Relaxed crystal structures

Tm6BiO12 (R-3), relaxed in r2SCAN:
{"group": "R-3", "cell": {"a": 9.756, "c": 9.162}, "sites": [["Tm", "18f", 0.0444, 0.2562, 0.6474], ["Bi", "3a", 0, 0, 0], ["O", "18f", 0.034, 0.2194, 0.3979], ["O", "18f", 0.0394, 0.2037, 0.8872]]}

Tm2BiO2 (I4/mmm), relaxed in r2SCAN:
{"group": "I4/mmm", "cell": {"a": 3.802, "c": 13.269}, "sites": [["Tm", "4e", 0, 0, 0.3307], ["Bi", "2a", 0, 0, 0], ["O", "4d", 0, 0.5, 0.25]]}

TmNb3O6 (P6322), relaxed in r2SCAN:
{"group": "P6_322", "cell": {"a": 5.049, "c": 11.326}, "sites": [["Tm", "2c", "1/3", "2/3", 0.25], ["Nb", "6g", 0.3311, 0, 0], ["O", "12i", 0.6584, -0.0072, 0.1155]]}

TmSiO (R-3m), relaxed in r2SCAN:
{"group": "R-3m", "cell": {"a": 3.728, "c": 24.553}, "sites": [["Tm", "6c", 0, 0, 0.2767], ["Si", "6c", 0, 0, 0.1467], ["O", "6c", 0, 0, 0.3684]]}

TmGeO (R-3m), relaxed in r2SCAN:
{"group": "R-3m", "cell": {"a": 3.783, "c": 24.532}, "sites": [["Tm", "6c", 0, 0, 0.2774], ["Ge", "6c", 0, 0, 0.1439], ["O", "6c", 0, 0, 0.3683]]}

TmGeO (P63mc), relaxed in r2SCAN:
{"group": "P6_3mc", "cell": {"a": 3.777, "c": 16.418}, "sites": [["Tm", "2a", 0, 0, 0.416], ["Tm", "2b", "1/3", "2/3", 0.583], ["Ge", "2b", "1/3", "2/3", 0.2147], ["Ge", "2b", "1/3", "2/3", 0.7825], ["O", "2a", 0, 0, 0.051], ["O", "2b", "1/3", "2/3", 0.4479]]}

TmGeO (P-3m1), relaxed in r2SCAN:
{"group": "P-3m1", "cell": {"a": 3.777, "c": 16.416}, "sites": [["Ge", "2d", "2/3", "1/3", 0.0341], ["Tm", "2d", "1/3", "2/3", 0.1656], ["O", "2c", 0, 0, 0.1975], ["O", "2d", "1/3", "2/3", 0.3005], ["Tm", "2c", 0, 0, 0.3327], ["Ge", "2d", "2/3", "1/3", 0.4663]]}

TmSiO (P63mc), relaxed in r2SCAN:
{"group": "P6_3mc", "cell": {"a": 3.723, "c": 16.424}, "sites": [["Tm", "2a", 0, 0, 0.4154], ["Tm", "2b", "1/3", "2/3", 0.5847], ["Si", "2b", "1/3", "2/3", 0.2197], ["Si", "2b", "1/3", "2/3", 0.7788], ["O", "2a", 0, 0, 0.0516], ["O", "2b", "1/3", "2/3", 0.4482]]}

TmGeO (P-3m1), relaxed in r2SCAN:
{"group": "P-3m1", "cell": {"a": 3.774, "c": 41.099}, "sites": [["O", "2d", "1/3", "2/3", 0.0208], ["Tm", "2d", "2/3", "1/3", 0.0334], ["Ge", "2c", 0, 0, 0.0861], ["Ge", "2d", "2/3", "1/3", 0.1132], ["Tm", "2d", "1/3", "2/3", 0.1663], ["O", "2c", 0, 0, 0.1793], ["O", "2d", "1/3", "2/3", 0.2199], ["Tm", "2c", 0, 0, 0.233], ["Ge", "2d", "2/3", "1/3", 0.2861], ["Ge", "2d", "1/3", "2/3", 0.3133], ["Tm", "2d", "2/3", "1/3", 0.3662], ["O", "2c", 0, 0, 0.3789], ["O", "2d", "2/3", "1/3", 0.4201], ["Tm", "2c", 0, 0, 0.433], ["Ge", "2d", "1/3", "2/3", 0.4865]]}
